Relaxed structures: Fm-3m Cu(100) on Pm-3n Nb3Pt(100)

4 cells of Cu(100) on 1 of Nb3Pt(100), with [01-1] along [010]; the film is strained by +2.2% and +2.2% in the plane and −3.3% along its normal. The learned potential PET-MAD placed the film on the substrate, for up to three pairs of terminations. DFT then relaxed up to 6 Å on each side of the interface, with the rest of the substrate held and the rest of the film rigid, and the same atoms of each slab alone.

The interface (Cu28Nb15Pt5), relaxed in r2SCAN+rVV10:
48
Lattice="5.1591 0 0 0 5.1591 0 0 0 38.4" pbc="T T F"
Nb 5.145 2.563 7.456
Pt 5.155 5.148 8.554
Nb 2.571 1.307 8.663
Nb 2.576 3.851 8.657
Nb 0.001 2.571 9.882
Nb 1.292 5.154 11.119
Nb 3.872 5.157 11.124
Pt 2.583 2.578 11.177
Nb 0.005 2.58 12.471
Pt 0 0 13.72
Nb 2.58 1.29 13.72
Nb 2.58 3.869 13.72
Nb 0.001 2.588 15.099
Nb 1.296 0.009 16.259
Nb 3.865 0.009 16.259
Pt 2.58 2.59 16.297
Nb 5.158 2.605 17.808
Pt 0 0.03 18.716
Nb 2.58 1.324 18.785
Nb 2.579 3.905 18.782
Cu 1.22 2.636 20.721
Cu 3.94 2.638 20.721
Cu 1.293 0.055 20.895
Cu 3.866 0.056 20.895
Cu 2.579 1.392 22.506
Cu 2.58 3.891 22.508
Cu 0 1.38 22.564
Cu 0 3.905 22.564
Cu 1.299 0.067 24.243
Cu 3.859 0.067 24.243
Cu 1.3 2.646 24.274
Cu 3.859 2.646 24.274
Cu 0 1.358 25.978
Cu 2.579 1.358 25.978
Cu 0 3.938 25.978
Cu 2.579 3.938 25.978
Cu 1.289 0.069 27.672
Cu 3.869 0.069 27.672
Cu 1.289 2.648 27.672
Cu 3.869 2.648 27.672
Cu 2.578 1.357 29.399
Cu 5.158 1.357 29.399
Cu 2.578 3.936 29.399
Cu 5.158 3.936 29.399
Cu 1.289 0.067 31.061
Cu 3.869 0.067 31.061
Cu 1.289 2.647 31.061
Cu 3.869 2.647 31.061

The strained slab of Fm-3m Cu(100) alone (Cu28), relaxed in r2SCAN+rVV10:
28
Lattice="5.1591 0 0 0 5.1591 0 0 0 24" pbc="T T F"
Cu 1.286 0.165 6.867
Cu 3.865 0.164 6.867
Cu 1.285 2.744 6.867
Cu 3.864 2.743 6.867
Cu 2.575 1.454 8.539
Cu 5.154 1.454 8.538
Cu 2.576 4.034 8.538
Cu 5.155 4.034 8.538
Cu 1.286 0.165 10.278
Cu 3.865 0.165 10.278
Cu 1.286 2.744 10.278
Cu 3.865 2.744 10.278
Cu 2.575 1.454 12.001
Cu 5.155 1.454 12.001
Cu 2.575 4.034 12.001
Cu 5.155 4.034 12.001
Cu 1.286 0.165 13.695
Cu 3.865 0.165 13.695
Cu 1.286 2.744 13.695
Cu 3.865 2.744 13.695
Cu 2.575 1.453 15.422
Cu 5.154 1.453 15.422
Cu 2.575 4.032 15.422
Cu 5.154 4.032 15.422
Cu 1.285 0.163 17.084
Cu 3.865 0.163 17.084
Cu 1.285 2.743 17.084
Cu 3.865 2.743 17.084

The interface (Cu28Nb15Pt5), relaxed in r2SCAN+rVV10:
48
Lattice="5.1591 0 0 0 5.1591 0 0 0 36" pbc="T T F"
Nb 1.264 0.015 6.521
Nb 3.894 0.017 6.523
Pt 2.569 2.593 6.573
Nb 5.152 2.59 7.523
Pt 5.157 0.004 9.005
Nb 2.575 1.294 9
Nb 2.574 3.88 8.999
Nb 5.155 2.582 10.185
Nb 1.29 0 11.532
Nb 3.869 0 11.532
Pt 2.58 2.58 11.532
Nb 5.155 2.585 12.753
Pt 0.02 0.001 14.118
Nb 2.568 1.284 14.123
Nb 2.567 3.878 14.129
Nb 5.144 2.578 15.265
Pt 2.507 2.579 16.615
Nb 3.916 0.001 16.744
Nb 1.306 0.001 16.882
Nb 4.999 2.58 17.701
Cu 2.8 1.281 19.047
Cu 2.799 3.883 19.046
Cu 0.334 1.155 19.548
Cu 0.332 4.018 19.541
Cu 1.64 2.586 21.026
Cu 4.104 2.586 20.963
Cu 1.679 0.004 21.134
Cu 4.055 0.005 21.074
Cu 0.285 1.301 22.744
Cu 0.285 3.869 22.745
Cu 2.885 1.322 22.81
Cu 2.885 3.848 22.811
Cu 1.586 0.006 24.498
Cu 4.166 0.006 24.498
Cu 1.586 2.585 24.498
Cu 4.166 2.585 24.498
Cu 0.297 1.296 26.192
Cu 2.876 1.296 26.192
Cu 0.297 3.875 26.192
Cu 2.876 3.875 26.192
Cu 1.585 0.004 27.919
Cu 4.165 0.004 27.919
Cu 1.585 2.583 27.919
Cu 4.165 2.583 27.919
Cu 0.296 1.294 29.58
Cu 2.876 1.294 29.58
Cu 0.296 3.873 29.58
Cu 2.876 3.873 29.58
